Relaxed surfaces of Ca4PdO6 (R-3c)

Miller indices refer to the conventional cell with roughly a = 9.3 Å, c = 11.2 Å. A slab's termination, or an adsorbate's site, needn't be the most stable one. Unless it was free, the lattice is the bulk crystal's, which may come from another functional.

A (11-20) slab with H added as an adsorbate (16 Ca, 1 H, 24 O and 4 Pd atoms, net moment 1 μB), relaxed in r2SCAN with the first 15 atoms held:
45
Lattice="6.5267 0 0 -0.1429 9.1784 0 0 0 23.0576" pbc="T T F"
O 0.37 5.718 6.369
O 2.663 8.05 6.368
Ca 0.937 0.641 6.509
Ca 2.239 3.952 6.509
Ca 4.781 6.885 6.904
O 2.844 1.754 6.975
O 0.335 2.836 6.978
O 4.358 4.603 7.374
O 5.203 9.165 7.37
Ca 4.852 2.296 7.793
Pd 6.353 4.596 7.925
Ca 1.517 6.885 7.922
Pd 3.209 9.172 7.922
O 1.736 4.663 8.597
O 1.299 9.106 8.594
O 6.005 6.272 8.955
O 3.546 7.495 8.986
Ca 1.584 2.297 9.325
O 5.877 3.473 9.546
O 3.825 1.107 9.554
Ca 3.92 5.178 9.692
Ca 5.686 8.599 9.722
Ca 0.667 5.158 10.846
Ca 2.422 8.603 10.876
O 2.645 3.479 11.006
O 0.58 1.204 11.101
Ca 4.819 2.302 11.192
O 0.331 7.389 11.441
O 2.817 6.268 11.608
O 5.064 4.661 11.963
O 4.609 9.135 11.986
Pd 3.168 4.581 12.624
Ca 4.858 6.903 12.605
Pd 0.028 9.148 12.675
Ca 1.634 2.308 12.843
O 1.158 4.583 13.21
O 2.024 9.169 13.285
O 3.763 2.777 13.482
Ca 1.581 6.868 13.633
Ca 4.247 0.61 14.056
Ca 5.526 4.091 14.141
O 3.734 5.693 14.185
O 6.023 7.982 14.209
O 6.305 1.906 14.418
H 0.269 1.297 14.984

A (11-20) slab with H added as an adsorbate (16 Ca, 1 H, 24 O and 4 Pd atoms, net moment 1 μB), relaxed in r2SCAN with the first 15 atoms held:
45
Lattice="6.5267 0 0 -0.1429 9.1784 0 0 0 23.0576" pbc="T T F"
O 0.37 5.718 6.369
O 2.663 8.05 6.368
Ca 0.937 0.641 6.509
Ca 2.239 3.952 6.509
Ca 4.781 6.885 6.904
O 2.844 1.754 6.975
O 0.335 2.836 6.978
O 4.358 4.603 7.374
O 5.203 9.165 7.37
Ca 4.852 2.296 7.793
Pd 6.353 4.596 7.925
Ca 1.517 6.885 7.922
Pd 3.209 9.172 7.922
O 1.736 4.663 8.597
O 1.299 9.106 8.594
O 6.019 6.285 8.976
O 3.542 7.489 8.978
Ca 1.581 2.309 9.327
O 3.843 1.104 9.547
O 5.876 3.48 9.565
Ca 3.91 5.161 9.716
Ca 5.652 8.608 9.719
Ca 2.381 8.579 10.772
Ca 0.622 5.176 10.872
O 0.608 1.105 11.034
O 2.635 3.483 11.007
Ca 4.826 2.282 11.289
O 2.741 6.304 11.601
O 0.273 7.503 11.62
O 5.013 4.713 11.96
O 4.264 9.142 12.041
Pd 3.113 4.611 12.634
Pd 0.04 0.034 12.663
Ca 4.759 6.954 12.673
Ca 1.641 2.294 12.808
O 1.126 4.587 13.199
O 3.651 2.864 13.567
O 6.181 1.826 13.656
Ca 1.528 6.84 13.665
O 2.179 0.01 14.021
Ca 5.533 3.991 14.045
Ca 4.362 0.673 14.228
O 3.64 5.724 14.196
O 5.926 8.102 14.26
H 1.429 0.073 14.634

A (11-20) slab with H added as an adsorbate (16 Ca, 1 H, 24 O and 4 Pd atoms, net moment 1 μB), relaxed in r2SCAN with the first 15 atoms held:
45
Lattice="6.5267 0 0 -0.1429 9.1784 0 0 0 23.0576" pbc="T T F"
O 0.37 5.718 6.369
O 2.663 8.05 6.368
Ca 0.937 0.641 6.509
Ca 2.239 3.952 6.509
Ca 4.781 6.885 6.904
O 2.844 1.754 6.975
O 0.335 2.836 6.978
O 4.358 4.603 7.374
O 5.203 9.165 7.37
Ca 4.852 2.296 7.793
Pd 6.353 4.596 7.925
Ca 1.517 6.885 7.922
Pd 3.209 9.172 7.922
O 1.736 4.663 8.597
O 1.299 9.106 8.594
O 6.015 6.287 8.969
O 3.541 7.495 8.974
Ca 1.596 2.293 9.279
O 3.843 1.076 9.574
O 5.875 3.482 9.551
Ca 3.907 5.17 9.69
Ca 5.644 8.599 9.729
Ca 0.619 5.181 10.823
Ca 2.378 8.579 10.904
O 0.485 1.146 10.962
O 2.668 3.435 10.952
Ca 4.838 2.307 11.243
O 2.774 6.275 11.521
O 0.243 7.485 11.654
O 5.008 4.676 11.948
O 4.475 9.073 12.114
Pd 3.079 4.58 12.564
Ca 1.503 2.301 12.729
Ca 4.785 6.843 12.672
Pd -0.108 9.176 12.735
O 1.107 4.529 13.032
O 1.858 9.171 13.293
O 3.546 2.882 13.543
Ca 1.53 6.761 13.648
O 6.075 1.736 13.73
Ca 4.006 0.843 14.038
Ca 5.546 4.101 14.075
O 3.51 5.713 14.159
O 6.115 6.408 14.684
H 5.384 6.555 15.288

A (11-20) slab (16 Ca, 24 O and 4 Pd atoms), relaxed in r2SCAN with the first 15 atoms held:
44
Lattice="6.5267 0 0 -0.1429 9.1784 0 0 0 23.0576" pbc="T T F"
O 0.37 5.718 6.369
O 2.663 8.05 6.368
Ca 0.937 0.641 6.509
Ca 2.239 3.952 6.509
Ca 4.781 6.885 6.904
O 2.844 1.754 6.975
O 0.335 2.836 6.978
O 4.358 4.603 7.374
O 5.203 9.165 7.37
Ca 4.852 2.296 7.793
Pd 6.353 4.596 7.925
Ca 1.517 6.885 7.922
Pd 3.209 9.172 7.922
O 1.736 4.663 8.597
O 1.299 9.106 8.594
O 6.017 6.279 8.977
O 3.544 7.49 8.976
Ca 1.589 2.295 9.307
O 3.828 1.109 9.556
O 5.877 3.481 9.559
Ca 3.902 5.164 9.704
Ca 5.66 8.605 9.704
Ca 0.639 5.162 10.855
Ca 2.396 8.605 10.854
O 0.565 1.106 10.999
O 2.611 3.483 11
Ca 4.851 2.294 11.251
O 2.754 6.279 11.584
O 0.282 7.49 11.584
O 4.999 4.663 11.963
O 4.563 9.105 11.963
Pd 3.089 4.595 12.635
Ca 4.782 6.884 12.637
Pd -0.055 9.173 12.635
Ca 1.588 2.294 12.762
O 1.096 4.602 13.189
O 1.939 9.167 13.189
O 6.106 1.756 13.577
O 3.596 2.834 13.577
Ca 1.517 6.885 13.65
Ca 4.202 0.64 14.047
Ca 5.502 3.95 14.047
O 3.637 5.715 14.191
O 5.925 8.055 14.191
